Relaxed structures: amorphous Zr58La30Si12 oxide

A learned potential made each cell by melting and quenching, and DFT then relaxed it at 0 K.

A cell of the glass, with its volume free (La10O63Si4Zr20), relaxed in r2SCAN+rVV10:
97
Lattice="10.8604 0 0 0 10.8604 0 0 0 10.8604" pbc="T T T"
O 8.151 0.597 0.003
O 9.705 4.263 0.223
O 2.853 0.127 0.314
O 10.418 6.834 0.382
O 6.765 3.219 0.522
O 2.064 4.431 0.495
O 5.579 5.971 0.456
O 0.576 1.237 0.571
O 10.678 9.368 0.553
La 4.084 2.385 0.69
Zr 6.553 7.774 0.685
O 8.109 9.131 0.729
O 5.481 0.483 0.923
Zr 3.575 6.098 1.124
O 2.164 8.594 1.069
Zr 4.131 9.643 1.326
Zr 0.231 5.094 1.52
Zr 1.164 10.499 1.642
Zr 7.397 0.238 1.85
O 8.971 1.837 1.987
Zr 9.603 8.018 1.951
O 4.298 4.368 2.241
O 4.302 7.662 2.161
O 7.661 7.072 2.279
O 6.103 9.361 2.311
La 6.915 4.561 2.402
O 1.984 5.975 2.5
O 2.752 2.112 2.666
O 0.495 3.592 2.822
O 10.111 6.25 2.864
O 2.893 10.246 2.946
O 0.228 8.806 3.075
O 8.562 9.742 3.07
O 0.203 0.554 3.241
O 6.674 1.251 3.532
Zr 2.638 4.035 3.497
Zr 9.884 2.414 3.65
O 8.639 3.971 3.831
La 2.323 8.01 3.867
Zr 6.914 8.338 3.89
O 6.411 6.135 4.292
Zr 2.441 0.959 4.37
Zr 10.12 10.001 4.497
O 3.598 5.896 4.581
O 8.83 0.932 4.948
O 8.695 8.006 4.863
O 5.039 8.088 4.927
Si 7.106 0.812 5.039
O 3.253 2.947 5.048
O 0.743 2.068 5.136
O 1.15 4.762 5.103
Si 5.047 6.424 5.109
O 1.351 10.05 5.115
La 9.686 5.776 5.199
O 6.745 10.046 5.298
O 4.017 0.378 5.374
Si 0.783 3.435 6.022
O 0.682 7.478 6.005
O 6.652 1.646 6.332
O 10.067 3.584 6.372
Zr 4.651 9.643 6.494
O 9.975 9.915 6.52
O 5.067 5.975 6.639
O 3.015 8.485 6.701
La 2.406 6.032 6.825
Zr 1.074 9.369 7.053
La 4.256 2.4 7.186
O 1.802 3.574 7.247
La 8.14 8.403 7.168
La 9.466 1.431 7.422
O 8.898 6.172 7.447
O 1.285 0.562 7.477
O 5.873 8.656 7.773
O 4.323 0.167 7.958
O 8.042 10.344 8.399
O 3.57 4.789 8.56
La 5.324 6.407 8.887
O 10.114 8.173 8.917
O 0.638 5.846 9.015
O 1.649 9.416 9.095
O 5.692 2.529 9.171
O 8.345 2.561 9.214
O 0.289 2.688 9.291
O 7.242 4.866 9.279
La 6.03 0.002 9.386
O 10.281 0.42 9.406
Zr 1.765 4.09 9.359
Zr 9.252 5.999 9.354
Zr 1.545 0.772 9.461
O 2.917 2.285 9.497
Si 6.992 3.332 9.751
O 7.7 7.362 9.82
Zr 9.205 9.707 9.962
O 3.001 6.834 10.17
Zr 1.193 7.84 10.222
O 5.165 8.853 10.564
Zr 9.672 2.12 10.818

A cell of the glass, with its volume free (La10O63Si4Zr20), relaxed in r2SCAN+rVV10:
97
Lattice="11.0131 0 0 0 11.0131 0 0 0 11.0131" pbc="T T T"
O 9.43 4.894 0.001
O 0.888 6.326 0.237
O 8.063 2.763 0.628
La 6.315 8.631 0.565
O 1.913 0.233 0.653
Zr 2.144 2.248 0.869
O 0.393 3.489 0.903
O 4.557 10.077 0.908
O 4.24 7.027 1.071
O 0.275 9.195 1.127
O 8.29 9.758 1.144
O 2.814 4.507 1.229
Zr 7.751 4.943 1.166
Zr 8.216 0.781 1.295
O 4.176 1.749 1.329
O 10.334 1.148 1.448
O 7.807 6.928 1.409
O 5.819 4.332 1.67
Zr 9.561 8.162 1.677
La 2.548 9.001 1.746
Si 4.629 0.301 1.975
Zr 0.815 5.169 1.951
Zr 4.254 5.423 2.444
O 6.121 0.639 2.598
O 10.339 6.407 2.701
O 8.545 4.188 2.828
O 1.758 2.327 2.895
O 3.512 10.813 3.041
O 6.212 8.855 3.065
O 2.297 6.037 3.156
O 8.513 1.182 3.285
O 9.354 9.164 3.441
Zr 10.525 1.889 3.538
La 6.394 2.919 3.617
O 4.148 3.88 3.816
O 0.188 3.995 3.87
O 5.506 6.331 3.913
O 3.783 8.271 4.008
O 1.169 8.608 3.977
Si 5.387 7.947 4.101
Zr 9.482 5.115 4.387
La 7.422 10.375 4.527
O 0.511 0.636 4.641
Zr 2.432 3.207 4.609
Zr 2.209 7.123 4.891
O 8.803 6.924 5.028
Zr 10.273 8.431 5.036
O 7.564 4.324 5.111
La 2.603 10.462 5.114
O 3.456 1.672 5.201
O 9.541 2.191 5.39
O 0.341 6.497 5.536
O 6.005 8.281 5.592
O 6.477 1.853 5.738
O 2.779 5.229 5.772
O 9.066 9.743 6.002
La 7.023 6.215 6.307
O 0.582 9.432 6.435
O 4.727 10.539 6.391
O 9.634 4.557 6.477
O 1.265 3.15 6.562
O 2.786 8.239 6.573
Zr 8.12 2.848 6.664
La 10.55 0.429 6.873
Zr 4.725 1.465 6.874
Zr 0.448 4.983 7.077
Si 3.666 4.999 7.151
O 4.118 3.453 7.254
O 8.411 0.969 7.531
O 4.721 6.173 7.465
O 6.777 4.267 7.62
La 4.817 8.691 7.747
O 2.77 1.038 7.791
Zr 1.377 8.592 8.139
O 2.44 4.975 8.252
O 0.397 6.861 8.259
Zr 2.022 2.688 8.535
O 5.872 1.365 8.577
O 8.44 6.036 8.627
O 8.557 3.274 8.93
Si 7.647 4.651 8.938
O 0.082 4.168 8.965
O 0.413 10.086 9.042
Zr 7.434 0.161 9.142
O 6.659 9.338 9.119
O 2.983 8.208 9.335
Zr 10.184 6.347 9.834
O 0.706 1.784 9.917
O 3.2 3.027 10.142
O 9.23 0.702 10.223
O 6.688 4.807 10.237
La 2.975 5.972 10.317
Zr 9.977 2.895 10.48
La 5.545 2.644 10.595
O 9.573 7.962 10.588
O 6.64 0.594 10.945
Zr 0.097 10.808 10.913

A cell of the glass, with its volume free (La10O63Si4Zr20), relaxed in r2SCAN+rVV10:
97
Lattice="11.0653 0 0 0 11.0653 0 0 0 11.0653" pbc="T T T"
La 7.929 2.445 0.238
O 8.725 9.939 0.155
Zr 6.48 10.148 0.201
O 1.432 1.014 0.269
Zr 0.009 8.341 0.402
O 10.144 1.438 0.489
O 4.546 10.134 0.54
Zr 3.485 0.823 0.559
O 5.861 6.133 0.706
O 8.542 5.16 0.839
Zr 4.596 4.071 0.87
O 3.071 5.556 0.959
Zr 7.714 7.21 1.096
La 3.673 7.985 1.061
Si 0.287 0.871 1.431
O 6.92 0.573 1.511
O 3.471 2.61 1.739
O 6.755 8.872 1.756
O 6.254 3.574 1.878
O 1.271 7.834 1.882
O 11.06 10.383 1.874
O 9.557 7.949 2.07
O 2.764 0.182 2.507
O 8.679 2.674 2.48
La 8.684 10.211 2.527
O 0.616 1.813 2.725
Zr 7.887 4.502 2.842
La 1.352 5.688 2.953
O 7.57 6.511 3.018
O 3.252 7.325 3.312
Zr 2.685 2.034 3.526
O 9.823 5.08 3.554
La 1.361 9.403 3.74
La 6.535 1.599 3.816
O 2.861 4.178 3.766
Zr 9.289 7.066 4.089
O 8.726 0.674 4.311
O 0.258 7.304 4.403
La 10.121 2.674 4.453
O 7.241 3.667 4.607
O 8.523 9.014 4.602
O 4.282 1.39 4.702
Si 3.977 7.791 4.669
O 5.552 7.522 4.769
O 3.548 9.377 4.805
O 1.605 2.46 5.218
O 6.323 10.417 5.242
O 8.201 6.755 5.8
O 11.017 9.5 5.792
O 3.204 6.972 5.878
O 10.658 1.036 6.042
O 0.69 5.085 6.047
Zr 6.853 8.486 5.977
Zr 9.287 10.62 5.963
Zr 4.467 10.829 6.095
La 3.074 4.375 6.157
O 9.443 3.835 6.47
La 7.306 4.748 6.808
La 0.489 7.481 6.865
O 2.568 10.992 6.943
Zr 1.333 1.473 6.961
O 5.053 9.109 7.118
O 8.185 0.843 7.156
O 5.184 3.89 7.227
Si 10.765 4.431 7.16
O 8.37 9.165 7.361
O 5.476 0.9 7.61
O 5.777 6.686 7.695
O 2.956 2.596 7.751
Zr 3.867 7.556 7.797
O 0.433 3.222 7.971
O 2.167 8.626 8.012
O 2.513 5.854 8.101
Si 7.02 0.964 8.219
O 10.376 5.682 8.164
Zr 4.682 2.632 8.717
O 0.486 0.71 8.751
O 6.937 2.417 8.961
Zr 1.763 10.214 9.171
O 7.702 5.4 9.252
Zr 8.715 9.132 9.39
O 10.749 9.144 9.374
O 7.213 10.882 9.399
O 3.259 0.401 9.636
Zr 5.93 6.259 9.703
O 3.961 7.209 9.841
O 4.577 4.568 9.891
Zr 0.325 2.341 9.952
O 9.737 3.464 10.027
Zr 2.305 5.501 10.065
Zr 9.578 5.453 10.104
O 6.823 8.172 10.208
O 1.766 3.639 10.395
O 9.219 7.438 10.578
O 0.51 6.342 10.715
O 4.908 2.209 10.823
O 1.855 9.164 10.889

A cell of the glass, with its volume free (La12O66Si4Zr20), relaxed in r2SCAN+rVV10:
102
Lattice="11.2627 0 0 0 11.2627 0 0 0 11.2627" pbc="T T T"
Zr 1.637 0.594 0.137
La 4.954 2.124 0.118
O 0.399 7.031 0.22
O 8.587 3.81 0.543
Zr 4.272 5.517 0.53
O 0.085 10.593 0.606
Zr 1.646 3.725 0.756
O 6.024 4.097 0.881
Zr 7.66 8.086 0.956
O 5.923 6.723 1.079
O 7.887 10.213 1.162
La 1.625 8.575 1.324
O 3.411 0.806 1.392
La 10.082 5.58 1.542
O 0.844 1.888 1.585
O 3.504 3.972 1.561
O 4.605 9.421 1.658
O 3.327 6.923 1.777
La 9.512 0.596 1.885
O 9.45 7.885 2.008
O 6.648 1.469 2.13
Zr 7.436 3.546 2.325
Zr 6.282 10.576 2.319
O 0.674 4.366 2.456
Zr 4.973 7.537 2.847
O 6.774 8.514 2.827
O 8.087 5.342 2.923
Si 3.254 0.506 2.994
O 10.006 10.235 3.242
O 2.203 10.56 3.196
O 0.436 8.195 3.292
Si 10.124 8.655 3.262
O 8.952 2.527 3.364
O 4.74 0.241 3.597
Zr 1.053 2.8 3.72
O 2.83 1.889 3.788
O 6.201 3.379 3.998
O 5.198 6.022 4.148
O 7.29 11.015 4.083
Zr 6.243 1.42 4.479
O 4.277 8.714 4.463
O 9.441 8.015 4.643
O 11.095 1.746 4.893
La 1.919 9.092 5.032
O 1.689 4.1 5.058
La 7.452 6.028 5.078
La 4.152 4.096 5.153
Zr 9.365 2.729 5.435
O 9.489 4.688 5.485
Si 4.97 8.835 5.949
O 10.938 9.829 5.91
O 0.424 7.358 5.985
Si 10.383 8.308 6.002
O 7.661 1.778 6.058
O 5.023 1.889 6.12
O 6.281 7.909 6.147
O 5.32 10.393 6.301
La 7.893 10.329 6.63
O 6.227 4.45 6.694
La 0.283 5.13 6.66
O 3.77 8.242 6.931
O 2.482 10.529 6.881
O 9.269 8.06 7.122
La 0.397 0.568 7.16
O 10.224 2.643 7.289
O 3.492 4.722 7.366
Zr 4.099 0.488 7.469
O 2.466 1.832 7.562
Zr 6.478 2.656 7.692
La 4.98 6.417 8.137
O 9.582 11.083 8.211
O 6.813 0.612 8.389
O 1.782 7.098 8.531
O 7.423 9.218 8.486
O 0.962 4.125 8.637
Zr 2.545 8.973 8.598
Zr 2.854 3.41 8.733
O 4.747 2.265 8.792
O 10.233 6.148 8.801
O 0.687 9.689 8.781
O 7.187 6.223 8.864
Zr 8.662 7.527 9.031
O 4.133 10.464 8.997
O 7.6 3.407 9.235
La 9.945 2.761 9.652
O 0.423 1.023 9.768
Zr 0.73 5.994 9.817
O 3.939 7.889 9.886
Zr 10.508 10.466 9.929
O 5.124 4.923 9.985
Zr 7.458 10.669 9.966
O 9.142 9.028 10.404
O 2.596 2.359 10.644
Zr 7.199 4.917 10.553
O 2.533 5.096 10.636
O 9.029 0.667 10.69
O 6.498 8.814 10.719
Zr 4.602 9.539 10.868
O 2.508 10.022 10.91
O 11.21 4.321 11.051
O 8.453 6.496 11.094
O 5.801 11.261 11.122

A cell of the glass, with its volume free (La10O65Si5Zr20), relaxed in r2SCAN+rVV10:
100
Lattice="11.126 0 0 0 11.126 0 0 0 11.126" pbc="T T T"
O 10.601 9.306 0.044
O 0.357 1.882 0.512
O 2.344 8.675 0.488
O 7.906 1.727 0.622
O 4.964 10.699 0.649
O 7.683 9.012 1.027
La 2.506 4.749 1.211
O 9.335 6.987 1.408
O 2.925 1.601 1.46
O 8.993 3.76 1.466
O 4.838 5.365 1.454
O 5.65 2.365 1.567
Zr 0.63 8.907 1.874
La 4.677 9.093 2.332
Si 4.289 1.911 2.352
Zr 0.716 1.544 2.519
Zr 7.619 2.67 2.547
O 1.244 10.729 2.502
La 10.378 5.245 2.647
O 1.095 3.57 2.705
O 0.754 7.061 2.686
Zr 8.104 8.006 2.833
O 6.121 7.211 2.901
O 9.918 9.168 2.979
O 3.841 3.303 3.084
O 2.526 8.677 3.21
O 10.134 1.039 3.289
O 4.592 0.68 3.379
O 2.924 5.557 3.351
O 7.544 1.023 3.606
O 6.583 4.23 3.63
Zr 4.982 5.53 3.559
O 8.675 6.387 3.961
O 7.511 9.593 4.036
O 9.073 3.54 4.097
Zr 9.406 10.626 4.342
Zr 2.342 3.761 4.497
Zr 2.054 7.17 4.491
O 1.605 1.83 4.681
O 0.825 5.185 4.72
O 4.757 9.675 4.672
La 2.494 10.609 4.735
Zr 6.205 11.114 4.766
Zr 8.052 4.826 5.022
O 4.155 6.779 5.05
O 0.09 9.974 5.348
O 4.416 4.108 5.441
O 5.694 1.672 5.945
O 2.443 8.632 5.902
O 0.358 7.234 5.984
O 8.399 0.04 6.112
O 9.272 8.611 6.133
Si 5.398 3.227 6.37
Si 10.903 8.716 6.398
O 1.998 3.881 6.552
O 6.832 3.99 6.591
Zr 0.061 5.071 6.585
O 9.207 5.366 6.641
O 6.073 10.324 6.712
O 10.66 3.085 6.754
La 4.506 8.375 6.784
O 3.033 0.625 6.907
Zr 1.253 1.865 7.001
O 6.792 7.624 7.311
Zr 7.827 9.316 7.287
La 8.858 1.827 7.637
O 11.017 0.612 7.693
Zr 4.912 0.656 7.839
O 4.727 2.918 7.85
O 11.112 9.056 7.978
O 0.794 5.446 8.492
La 7.661 5.637 8.452
La 3.131 4.556 8.556
O 1.663 2.599 8.837
O 5 9.934 8.824
O 6.676 1.188 8.861
O 2.809 8.337 9.082
O 8.507 9.452 9.211
O 5.484 5.084 9.428
Zr 10.91 10.468 9.391
O 8.449 3.508 9.456
O 9.692 6.453 9.528
O 4.003 0.995 9.743
O 9.569 0.896 9.817
Si 11.101 5.746 9.873
O 1.683 10.911 10.056
La 5.797 2.851 10.317
Zr 3.715 10.004 10.309
O 7.265 6.845 10.448
Si 2.303 7.569 10.393
O 3.224 6.212 10.501
Zr 2.209 1.729 10.551
O 3.408 3.461 10.618
O 0.829 6.902 10.667
La 7.156 10.846 10.81
Zr 9.579 2.714 10.94
O 11.049 4.475 10.869
Zr 8.96 7.951 10.867
Zr 5.378 6.448 10.989
O 4.826 8.285 11.116

A cell of the glass, with its volume free (La10O63Si4Zr20), relaxed in r2SCAN+rVV10:
97
Lattice="10.8902 0 0 0 10.8902 0 0 0 10.8902" pbc="T T T"
O 1.656 1.139 0.042
O 6.187 0.123 0.425
O 8.939 3.878 0.422
O 6.12 2.821 0.471
O 5.399 8.406 0.545
La 8.288 1.66 0.671
O 6.614 5.401 0.663
La 4.046 1.512 0.759
Zr 10.854 7.746 0.824
O 1.612 6.716 1.16
Zr 3.429 8.077 1.208
O 0.03 2.561 1.344
O 9.273 6.411 1.262
O 1.596 9.375 1.326
Zr 2.594 4.892 1.526
Zr 6.931 7.249 1.46
O 7.936 9.001 1.914
O 3.939 10.101 1.85
O 10.305 0.238 2.216
O 3.639 3.38 2.193
O 4.137 6.212 2.204
Zr 6.09 10.125 2.224
Si 0.203 1.568 2.632
La 9.76 4.538 2.631
La 5.901 3.982 2.726
O 10.445 8.173 2.721
O 8.087 2.908 2.779
O 7.756 0.339 2.94
O 5.22 1.177 2.984
O 1.764 1.284 3.053
O 5.716 8.275 3.122
O 1.339 4.848 3.243
Zr 2.325 10.158 3.237
O 7.3 5.986 3.253
O 2.876 8.153 3.286
Zr 9.259 9.749 3.379
O 10.454 2.406 3.893
Zr 4.48 7.014 4.244
La 0.95 7.183 4.368
Zr 8.08 1.77 4.49
O 0.734 9.714 4.469
Si 4.894 0.867 4.553
O 4.647 4.99 4.69
O 3.782 10.554 4.651
O 8.415 8.533 4.831
La 1.824 3.116 4.925
O 6.557 3.074 4.93
O 9.781 5.904 4.916
Zr 7.913 6.644 5.007
O 9.236 0.089 5.158
O 6.358 0.468 5.153
O 4.173 2.058 5.399
O 3.026 7.085 5.597
O 5.995 7.284 5.797
Zr 5.089 3.835 6.259
O 0.841 1.211 6.509
O 7.409 5.051 6.484
Zr 0.2 10.108 6.452
O 8.659 2.491 6.552
O 0.368 3.903 6.601
O 0.546 8.036 6.62
La 7.354 9.927 6.646
O 3.138 3.48 6.996
Si 7.869 3.712 7.367
La 10.479 5.988 7.381
O 8.234 7.539 7.532
Zr 10.559 2.412 7.683
O 9.577 10.052 7.69
La 3.384 1.069 7.779
Zr 6.28 6.656 7.782
La 2.85 7.815 7.785
O 5.249 10.615 7.769
O 6.446 3.122 7.916
O 4.721 5.283 7.882
O 1.679 10.077 8.09
O 1.725 5.907 8.309
O 9.121 4.126 8.383
O 5.185 8.053 8.586
O 1.373 2.638 8.875
Zr 2.701 4.286 8.92
O 7.036 5.341 9.1
O 7.479 10.003 9.135
Zr 8.982 8.662 9.196
O 4.125 2.743 9.438
O 10.138 6.8 9.658
Zr 5.529 9.797 9.655
O 10.185 1.92 9.817
O 3.697 10.783 9.902
Zr 5.591 4.178 9.98
O 2.708 8.339 10.163
Zr 1.663 10.1 10.206
Zr 8.618 5.526 10.361
O 7.749 7.599 10.422
O 10.572 9.327 10.366
O 3.841 5.102 10.539
Si 0.704 2.444 10.572
O 1.492 3.931 10.84
